Relaxed point defects in BaLa2O4 (Fd-3m)

Each is one defect in a periodic cell, named by the atoms that it adds and removes. Nearby atoms may have rearranged, and its site needn't be the most stable one. Unless it was free, the lattice is the bulk crystal's, which may come from another functional.

One interstitial H atom (Ba8HLa16O32, charge +1), loosely relaxed in r2SCAN:
57
Lattice="0 0 10.4925 0 -10.4925 0 10.4925 0 0" pbc="T T T"
La 5.232 -10.47 0.016
O 7.683 -10.285 0.206
O 5.451 -8.036 0.245
O 2.428 -5.064 0.221
O 0.205 -2.787 0.21
Ba 1.106 -9.302 1.111
Ba 6.556 -3.927 1.298
O 7.726 -8.046 2.438
O 0.222 -5.066 2.426
O 2.446 -2.882 2.448
O 5.401 -10.229 2.466
La 2.619 -5.208 2.617
La 10.475 -2.64 2.638
La 7.865 -0.023 2.624
La 5.417 -7.81 2.657
O 2.772 -7.938 2.764
O 5.03 -5.44 2.808
O 8.053 -2.433 2.82
O 10.28 -0.218 2.801
H 3.002 -8.859 2.966
Ba 3.941 -1.322 3.945
Ba 9.22 -6.536 3.961
O 2.807 -5.444 5.026
O 8.081 -0.178 5.042
O 5.053 -7.639 5.055
O 10.317 -2.408 5.054
La 0.013 -10.472 5.231
La 5.254 -5.2 5.258
La 7.889 -2.606 5.262
O 2.461 -10.235 5.413
O 0.245 -8.039 5.443
La 2.654 -7.816 5.411
O 7.67 -5.035 5.43
O 5.453 -2.787 5.452
Ba 6.545 -9.194 6.545
Ba 1.303 -3.929 6.556
O 0.202 -10.282 7.682
O 2.436 -8.049 7.723
O 5.427 -5.036 7.674
O 7.68 -2.809 7.679
La 10.456 -7.854 7.845
La 7.858 -5.233 7.859
La 5.262 -2.606 7.888
La 2.621 -0.025 7.871
O 8.042 -7.674 8.042
O 10.287 -5.43 8.05
O 2.821 -2.434 8.055
O 5.042 -0.178 8.083
Ba 3.959 -6.539 9.221
Ba 9.167 -1.319 9.167
O 10.257 -7.644 10.251
O 8.055 -5.432 10.286
O 5.049 -2.406 10.317
O 2.802 -0.213 10.286
La 7.854 -7.859 10.457
La 10.478 -5.218 10.472
La 2.631 -2.637 10.475

One interstitial H atom (Ba8HLa16O32, charge -1), loosely relaxed in r2SCAN:
57
Lattice="0 0 10.4925 0 -10.4925 0 10.4925 0 0" pbc="T T T"
O 7.68 -10.3 0.232
O 5.438 -8.057 0.229
O 2.431 -5.05 0.179
O 0.194 -2.814 0.18
Ba 1.306 -9.186 1.313
Ba 6.554 -3.935 1.313
O 5.327 -10.406 2.266
O 7.766 -7.964 2.293
O 0.201 -5.045 2.418
O 2.428 -2.82 2.42
La 2.643 -5.265 2.601
La 10.474 -2.604 2.604
La 7.79 -10.424 2.735
La 5.301 -7.941 2.734
O 2.826 -7.698 2.827
O 5.071 -5.461 2.829
O 8.041 -2.411 2.828
O 10.271 -0.178 2.826
Ba 9.177 -6.558 3.924
Ba 3.938 -1.302 3.924
H 6.541 -9.218 4.114
O 2.776 -5.394 5.021
O 10.342 -2.47 5.025
O 4.929 -7.542 5.199
O 8.195 -0.319 5.198
La 2.597 -7.835 5.256
La 5.218 -5.214 5.255
La 7.901 -2.65 5.257
La 0.031 -0.026 5.252
O 2.464 -10.278 5.439
O 0.162 -8.073 5.433
O 7.663 -5.083 5.442
O 5.458 -2.78 5.432
Ba 6.558 -9.181 6.505
Ba 1.309 -3.937 6.571
O 0.207 -10.309 7.694
O 2.416 -8.045 7.696
O 5.427 -5.035 7.696
O 7.691 -2.829 7.698
La 2.63 -10.479 7.861
La 10.48 -7.883 7.857
La 7.855 -5.259 7.865
La 5.257 -2.612 7.855
O 8.072 -7.668 8.023
O 5.036 -0.207 8.008
O 10.293 -5.447 8.055
O 2.817 -2.428 8.05
Ba 3.948 -6.567 9.195
Ba 9.17 -1.297 9.193
O 10.32 -7.677 10.277
O 8.063 -5.418 10.283
O 5.052 -2.454 10.272
O 2.792 -0.193 10.275
La 5.256 -10.481 10.456
La 7.858 -7.88 10.472
La 10.485 -5.255 10.485
La 2.633 -2.61 10.484

One interstitial H atom (Ba8HLa16O32, atomic moments summing to 0.4 μB), loosely relaxed in r2SCAN:
57
Lattice="0 0 10.4925 0 -10.4925 0 10.4925 0 0" pbc="T T T"
La 0.005 -5.231 0.004
La 2.644 -2.63 -0.001
La 5.27 -0.014 0.016
O 7.722 -10.28 0.18
O 5.449 -8.063 0.232
O 2.434 -5.033 0.201
O 0.207 -2.789 0.208
Ba 1.162 -9.326 1.163
Ba 6.552 -3.942 1.327
O 5.572 -10.348 2.409
O 7.674 -8.041 2.449
O 0.202 -5.034 2.437
O 2.443 -2.803 2.443
La 5.314 -7.903 2.648
O 2.627 -7.588 2.613
La 2.628 -5.168 2.625
La 10.49 -2.63 2.644
La 7.907 -0.014 2.616
O 5.051 -5.48 2.817
O 8.073 -2.446 2.811
O 10.306 -0.227 2.837
H 2.875 -8.567 2.879
Ba 9.219 -6.554 3.943
Ba 3.9 -1.182 3.902
O 2.816 -5.482 5.047
O 5.055 -7.668 5.058
O 10.297 -2.437 5.074
O 8.081 -0.191 5.059
La 5.248 -5.225 5.249
La 7.857 -2.616 5.239
La 2.648 -7.905 5.317
La 0.019 -0.014 5.268
O 0.234 -8.063 5.445
O 7.678 -5.053 5.435
O 5.438 -2.8 5.437
O 2.411 -10.356 5.581
Ba 6.561 -9.195 6.556
Ba 1.329 -3.943 6.552
O 0.18 -10.279 7.724
O 2.449 -8.044 7.677
O 5.432 -5.054 7.68
O 7.668 -2.82 7.667
La 10.481 -7.857 7.858
La 7.862 -5.24 7.863
La 5.239 -2.618 7.856
La 2.618 -0.018 7.914
O 8.055 -7.674 8.054
O 10.295 -5.427 8.061
O 2.813 -2.449 8.074
O 5.064 -0.193 8.078
Ba 3.941 -6.554 9.223
Ba 9.166 -1.336 9.166
O 10.267 -7.641 10.265
O 8.063 -5.426 10.293
O 5.074 -2.437 10.296
O 2.839 -0.226 10.312
La 7.861 -7.858 10.482
